Relaxed surfaces of PtSi (Pnma)

Miller indices refer to the conventional cell with roughly a = 5.6 Å, b = 3.6 Å, c = 5.9 Å. A slab's termination, or an adsorbate's site, needn't be the most stable one. Unless it was free, the lattice is the bulk crystal's, which may come from another functional.

A (011) slab with H added as an adsorbate (HPt12Si12), relaxed in RPBE with the first 14 atoms held:
25
Lattice="5.6844 0 0 0 7.0413 0 0 0 22.5409" pbc="T T F"
Si 1.833 0.785 5.959
Si 1.009 4.306 5.959
Pt 0 2.211 6.878
Pt 2.842 5.732 6.878
Pt 2.796 2.841 7.064
Pt 0.046 6.362 7.064
Si 3.878 0.768 7.839
Si 4.649 4.288 7.839
Si 1.013 2.621 8.981
Si 1.829 6.142 8.981
Pt 0.04 0.526 9.846
Pt 2.802 4.047 9.846
Pt 2.883 1.102 10.195
Pt 5.644 4.623 10.195
Si 4.605 2.564 11
Si 3.924 6.089 10.985
Si 0.971 0.877 12.184
Si 1.769 4.409 12.199
Pt 2.838 2.335 12.939
Pt 5.608 5.849 13.039
Pt 5.641 2.95 13.131
Pt 2.82 6.485 13.069
Si 4.628 0.879 14.013
Si 3.825 4.377 14.021
H 3.489 4.394 15.48
